Relaxed structures from a DFT study of the reaction MoCl4* → MoCl3* + Cl* (further dissociation; following MoCl5 → MoCl4* + Cl*; the grafted Mo is bonded to four Mo of the surface) on bare Mo(110)

They can include metastable forms and reference structures, such as a clean host or a free molecule. Learned potentials proposed many of the starting structures, and made any amorphous part.

A slab (Cl5Mo65), relaxed in r2SCAN+rVV10 with the first 32 atoms held:
70
Lattice="10.8912 0 0 -3.6304 10.2683 0 0 0 22.5" pbc="T T F"
Mo 0.908 1.284 6
Mo 3.63 1.284 6
Mo 6.353 1.284 6
Mo 9.076 1.284 6
Mo 0 3.851 6
Mo 2.723 3.851 6
Mo 5.446 3.851 6
Mo 8.168 3.851 6
Mo -0.908 6.418 6
Mo 1.815 6.418 6
Mo 4.538 6.418 6
Mo 7.261 6.418 6
Mo -1.815 8.985 6
Mo 0.908 8.985 6
Mo 3.63 8.985 6
Mo 6.353 8.985 6
Mo 0 0 8.223
Mo 2.723 0 8.223
Mo 5.446 0 8.223
Mo 8.168 0 8.223
Mo -0.908 2.567 8.223
Mo 1.815 2.567 8.223
Mo 4.538 2.567 8.223
Mo 7.261 2.567 8.223
Mo -1.815 5.134 8.223
Mo 0.908 5.134 8.223
Mo 3.63 5.134 8.223
Mo 6.353 5.134 8.223
Mo -2.723 7.701 8.223
Mo 0 7.701 8.223
Mo 2.723 7.701 8.223
Mo 5.446 7.701 8.223
Mo 6.335 1.279 10.441
Mo 9.059 1.269 10.437
Mo 1.823 6.442 10.429
Mo 7.281 6.422 10.436
Mo 0.91 9.001 10.431
Mo 6.343 8.973 10.439
Mo 0.897 1.278 10.471
Mo 3.616 1.276 10.458
Mo 5.444 3.845 10.471
Mo 0.007 3.853 10.465
Mo 2.723 3.869 10.472
Mo 8.16 3.85 10.46
Mo -0.895 6.42 10.453
Mo 4.551 6.404 10.464
Mo -1.817 8.993 10.469
Mo 3.633 8.984 10.452
Mo 8.119 7.686 12.544
Mo 5.434 0.036 12.581
Mo 10.866 0.014 12.636
Mo 7.309 2.536 12.616
Mo 9.965 2.522 12.606
Mo 4.587 2.562 12.61
Mo 0.968 5.137 12.636
Mo 3.588 5.191 12.638
Mo 6.346 5.159 12.612
Mo -0.018 7.739 12.614
Mo 2.752 7.701 12.552
Mo 5.441 7.718 12.586
Mo -0.833 10.189 12.624
Mo 4.55 10.257 12.559
Mo 1.76 2.583 12.703
Mo 9.026 5.147 12.667
Cl 4.917 4.243 14.531
Cl 1.495 0.701 14.569
Mo 0.343 3.704 14.593
Cl -0.311 6.148 14.681
Cl 8.708 3.313 14.751
Cl 1.734 3.567 16.426

A slab (Cl5Mo65), relaxed in r2SCAN+rVV10 with the first 32 atoms held:
70
Lattice="10.8912 0 0 -3.6304 10.2683 0 0 0 22.5" pbc="T T F"
Mo 0.908 1.284 6
Mo 3.63 1.284 6
Mo 6.353 1.284 6
Mo 9.076 1.284 6
Mo 0 3.851 6
Mo 2.723 3.851 6
Mo 5.446 3.851 6
Mo 8.168 3.851 6
Mo -0.908 6.418 6
Mo 1.815 6.418 6
Mo 4.538 6.418 6
Mo 7.261 6.418 6
Mo -1.815 8.985 6
Mo 0.908 8.985 6
Mo 3.63 8.985 6
Mo 6.353 8.985 6
Mo 0 0 8.223
Mo 2.723 0 8.223
Mo 5.446 0 8.223
Mo 8.168 0 8.223
Mo -0.908 2.567 8.223
Mo 1.815 2.567 8.223
Mo 4.538 2.567 8.223
Mo 7.261 2.567 8.223
Mo -1.815 5.134 8.223
Mo 0.908 5.134 8.223
Mo 3.63 5.134 8.223
Mo 6.353 5.134 8.223
Mo -2.723 7.701 8.223
Mo 0 7.701 8.223
Mo 2.723 7.701 8.223
Mo 5.446 7.701 8.223
Mo 6.334 1.282 10.449
Mo 9.054 1.269 10.439
Mo 1.821 6.439 10.439
Mo 7.278 6.423 10.428
Mo 6.342 8.969 10.431
Mo 0.898 1.282 10.453
Mo 3.622 1.27 10.453
Mo 5.455 3.842 10.477
Mo 8.161 3.845 10.455
Mo 0.019 3.856 10.45
Mo 2.736 3.873 10.462
Mo -0.898 6.416 10.463
Mo 4.551 6.406 10.469
Mo -1.82 8.995 10.469
Mo 0.9 8.997 10.455
Mo 3.628 8.984 10.459
Mo 4.532 10.245 12.545
Mo 5.426 0.041 12.593
Mo 9.941 2.511 12.562
Mo 4.603 2.556 12.617
Mo 6.411 5.137 12.618
Mo 3.583 5.198 12.636
Mo 9.043 5.199 12.62
Mo -0.015 7.742 12.608
Mo 2.741 7.683 12.569
Mo 5.449 7.714 12.578
Mo 8.124 7.711 12.556
Mo -0.862 10.229 12.643
Mo 7.258 10.254 12.615
Mo 1.802 2.587 12.652
Mo 7.321 2.553 12.666
Mo 0.962 5.098 12.667
Cl 4.938 4.248 14.512
Cl 1.352 0.877 14.607
Mo 0.385 3.496 14.6
Cl -0.434 5.865 14.697
Cl 8.827 2.685 14.873
Cl 1.808 3.681 16.421

A slab (Cl5Mo65), relaxed in r2SCAN+rVV10 with the first 32 atoms held:
70
Lattice="10.8912 0 0 -3.6304 10.2683 0 0 0 22.5" pbc="T T F"
Mo 0.908 1.284 6
Mo 3.63 1.284 6
Mo 6.353 1.284 6
Mo 9.076 1.284 6
Mo 0 3.851 6
Mo 2.723 3.851 6
Mo 5.446 3.851 6
Mo 8.168 3.851 6
Mo -0.908 6.418 6
Mo 1.815 6.418 6
Mo 4.538 6.418 6
Mo 7.261 6.418 6
Mo -1.815 8.985 6
Mo 0.908 8.985 6
Mo 3.63 8.985 6
Mo 6.353 8.985 6
Mo 0 0 8.223
Mo 2.723 0 8.223
Mo 5.446 0 8.223
Mo 8.168 0 8.223
Mo -0.908 2.567 8.223
Mo 1.815 2.567 8.223
Mo 4.538 2.567 8.223
Mo 7.261 2.567 8.223
Mo -1.815 5.134 8.223
Mo 0.908 5.134 8.223
Mo 3.63 5.134 8.223
Mo 6.353 5.134 8.223
Mo -2.723 7.701 8.223
Mo 0 7.701 8.223
Mo 2.723 7.701 8.223
Mo 5.446 7.701 8.223
Mo 0.898 1.275 10.441
Mo 6.363 1.292 10.437
Mo 9.091 1.28 10.45
Mo -0.909 6.409 10.431
Mo 4.549 6.42 10.431
Mo -1.823 8.976 10.442
Mo 0.883 8.977 10.447
Mo 6.344 8.988 10.45
Mo 3.644 1.293 10.459
Mo 2.729 3.844 10.494
Mo 0.013 3.851 10.462
Mo 5.437 3.866 10.45
Mo 8.169 3.856 10.455
Mo 1.812 6.418 10.482
Mo 7.259 6.415 10.459
Mo 3.642 8.978 10.453
Mo 7.255 2.574 12.549
Mo 8.172 7.688 12.542
Mo 2.712 0.013 12.592
Mo 10.848 0.024 12.632
Mo 1.762 2.584 12.644
Mo 9.953 2.585 12.58
Mo 3.673 5.101 12.641
Mo 6.321 5.143 12.586
Mo 9.082 5.106 12.578
Mo 0.812 5.196 12.615
Mo 2.815 7.698 12.57
Mo 5.477 7.667 12.584
Mo 4.601 10.247 12.627
Mo 1.825 10.259 12.586
Mo 4.615 2.552 12.717
Mo -0.016 7.673 12.713
Cl 2.117 4.383 14.532
Mo 0.459 10.212 14.622
Cl 2.955 9.459 14.699
Cl 1.59 0.651 14.756
Cl 4.692 2.23 15.208
Cl -0.067 7.911 15.195

A slab (Cl5Mo65), relaxed in r2SCAN+rVV10 with the first 32 atoms held:
70
Lattice="10.8912 0 0 -3.6304 10.2683 0 0 0 22.5" pbc="T T F"
Mo 0.908 1.284 6
Mo 3.63 1.284 6
Mo 6.353 1.284 6
Mo 9.076 1.284 6
Mo 0 3.851 6
Mo 2.723 3.851 6
Mo 5.446 3.851 6
Mo 8.168 3.851 6
Mo -0.908 6.418 6
Mo 1.815 6.418 6
Mo 4.538 6.418 6
Mo 7.261 6.418 6
Mo -1.815 8.985 6
Mo 0.908 8.985 6
Mo 3.63 8.985 6
Mo 6.353 8.985 6
Mo 0 0 8.223
Mo 2.723 0 8.223
Mo 5.446 0 8.223
Mo 8.168 0 8.223
Mo -0.908 2.567 8.223
Mo 1.815 2.567 8.223
Mo 4.538 2.567 8.223
Mo 7.261 2.567 8.223
Mo -1.815 5.134 8.223
Mo 0.908 5.134 8.223
Mo 3.63 5.134 8.223
Mo 6.353 5.134 8.223
Mo -2.723 7.701 8.223
Mo 0 7.701 8.223
Mo 2.723 7.701 8.223
Mo 5.446 7.701 8.223
Mo 0.892 1.272 10.441
Mo 3.638 1.292 10.424
Mo 9.083 1.264 10.444
Mo -0.917 6.378 10.421
Mo 4.555 6.445 10.423
Mo 7.251 6.422 10.418
Mo -1.814 8.96 10.447
Mo 0.916 9.004 10.448
Mo 6.36 1.294 10.455
Mo 0.007 3.842 10.483
Mo 8.161 3.842 10.474
Mo 2.716 3.855 10.458
Mo 5.44 3.86 10.468
Mo 1.829 6.411 10.453
Mo 3.628 8.993 10.463
Mo 6.377 8.983 10.461
Mo 2.717 0.061 12.613
Mo 10.857 0.064 12.64
Mo -0.879 2.541 12.643
Mo 7.31 2.509 12.572
Mo 1.904 2.588 12.587
Mo 4.589 2.552 12.627
Mo 6.31 5.143 12.632
Mo 3.565 5.223 12.592
Mo 8.991 5.203 12.554
Mo 0.026 7.624 12.565
Mo -2.691 7.695 12.639
Mo 5.471 7.664 12.555
Mo 4.573 10.247 12.574
Mo 5.373 0.005 12.68
Mo 2.782 7.689 12.66
Mo 0.87 5.102 12.763
Mo 0.197 9.033 14.465
Cl 6.099 3.448 14.552
Cl 2.438 4.138 14.571
Cl -0.849 4.221 14.558
Cl -2.326 9.305 14.711
Cl 2.598 9.169 14.844

A slab (Cl5Mo65), relaxed in r2SCAN+rVV10 with the first 32 atoms held:
70
Lattice="10.8912 0 0 -3.6304 10.2683 0 0 0 22.5" pbc="T T F"
Mo 0.908 1.284 6
Mo 3.63 1.284 6
Mo 6.353 1.284 6
Mo 9.076 1.284 6
Mo 0 3.851 6
Mo 2.723 3.851 6
Mo 5.446 3.851 6
Mo 8.168 3.851 6
Mo -0.908 6.418 6
Mo 1.815 6.418 6
Mo 4.538 6.418 6
Mo 7.261 6.418 6
Mo -1.815 8.985 6
Mo 0.908 8.985 6
Mo 3.63 8.985 6
Mo 6.353 8.985 6
Mo 0 0 8.223
Mo 2.723 0 8.223
Mo 5.446 0 8.223
Mo 8.168 0 8.223
Mo -0.908 2.567 8.223
Mo 1.815 2.567 8.223
Mo 4.538 2.567 8.223
Mo 7.261 2.567 8.223
Mo -1.815 5.134 8.223
Mo 0.908 5.134 8.223
Mo 3.63 5.134 8.223
Mo 6.353 5.134 8.223
Mo -2.723 7.701 8.223
Mo 0 7.701 8.223
Mo 2.723 7.701 8.223
Mo 5.446 7.701 8.223
Mo 0.906 1.273 10.446
Mo 6.362 1.308 10.435
Mo 8.174 3.842 10.447
Mo 4.549 6.425 10.426
Mo -1.831 8.966 10.448
Mo 0.891 8.976 10.408
Mo 3.643 8.983 10.446
Mo 6.341 8.994 10.448
Mo 3.641 1.282 10.451
Mo 9.088 1.277 10.454
Mo 0.009 3.844 10.462
Mo 2.741 3.836 10.504
Mo 5.437 3.875 10.456
Mo -0.912 6.413 10.453
Mo 1.82 6.418 10.476
Mo 7.265 6.408 10.477
Mo 7.28 2.604 12.543
Mo 2.733 7.663 12.55
Mo 10.861 0.034 12.626
Mo -0.907 2.602 12.571
Mo -1.761 5.134 12.624
Mo 6.304 5.148 12.559
Mo 0.871 5.157 12.593
Mo 5.438 7.693 12.585
Mo 8.097 7.733 12.581
Mo -0.88 10.234 12.586
Mo 1.86 10.23 12.584
Mo 4.628 2.546 12.748
Mo 1.777 2.561 12.696
Mo 3.661 5.125 12.656
Mo 0.019 7.703 12.67
Mo 4.6 10.23 12.666
Mo 4.222 0.534 14.534
Cl -1.52 6.829 14.542
Cl 2.076 4.387 14.563
Cl 6.748 0.117 14.846
Cl 1.676 0.719 14.759
Cl 4.805 2.812 15.24

A slab (Cl5Mo65), relaxed in r2SCAN+rVV10 with the first 32 atoms held:
70
Lattice="10.8912 0 0 -3.6304 10.2683 0 0 0 22.5" pbc="T T F"
Mo 0.908 1.284 6
Mo 3.63 1.284 6
Mo 6.353 1.284 6
Mo 9.076 1.284 6
Mo 0 3.851 6
Mo 2.723 3.851 6
Mo 5.446 3.851 6
Mo 8.168 3.851 6
Mo -0.908 6.418 6
Mo 1.815 6.418 6
Mo 4.538 6.418 6
Mo 7.261 6.418 6
Mo -1.815 8.985 6
Mo 0.908 8.985 6
Mo 3.63 8.985 6
Mo 6.353 8.985 6
Mo 0 0 8.223
Mo 2.723 0 8.223
Mo 5.446 0 8.223
Mo 8.168 0 8.223
Mo -0.908 2.567 8.223
Mo 1.815 2.567 8.223
Mo 4.538 2.567 8.223
Mo 7.261 2.567 8.223
Mo -1.815 5.134 8.223
Mo 0.908 5.134 8.223
Mo 3.63 5.134 8.223
Mo 6.353 5.134 8.223
Mo -2.723 7.701 8.223
Mo 0 7.701 8.223
Mo 2.723 7.701 8.223
Mo 5.446 7.701 8.223
Mo 0.903 1.293 10.423
Mo 3.661 1.3 10.445
Mo 6.365 1.286 10.443
Mo 9.1 1.299 10.424
Mo 8.171 3.858 10.445
Mo -0.913 6.413 10.425
Mo 4.533 6.409 10.419
Mo -1.835 8.953 10.423
Mo 3.639 8.978 10.448
Mo 2.73 3.843 10.493
Mo 0.017 3.852 10.46
Mo 5.442 3.866 10.456
Mo 1.803 6.412 10.468
Mo 7.24 6.415 10.468
Mo 0.888 8.984 10.469
Mo 6.352 8.991 10.469
Mo 8.179 0.044 12.61
Mo 10.802 0.031 12.644
Mo 2.633 0.071 12.556
Mo -0.896 2.543 12.579
Mo 7.267 2.564 12.551
Mo -1.812 5.13 12.567
Mo 3.664 5.09 12.63
Mo 6.323 5.122 12.579
Mo 0.813 5.206 12.602
Mo -2.65 7.642 12.586
Mo 2.837 7.692 12.558
Mo 5.464 7.678 12.624
Mo 4.599 2.544 12.713
Mo 1.788 2.57 12.662
Mo -0.024 7.724 12.728
Mo 1.843 10.241 12.673
Mo 3.883 0.095 14.529
Cl 2.069 4.375 14.534
Cl 6.959 8.562 14.532
Cl 3.24 9.302 14.571
Cl 4.52 2.305 15.227
Cl -0.077 8.077 15.216
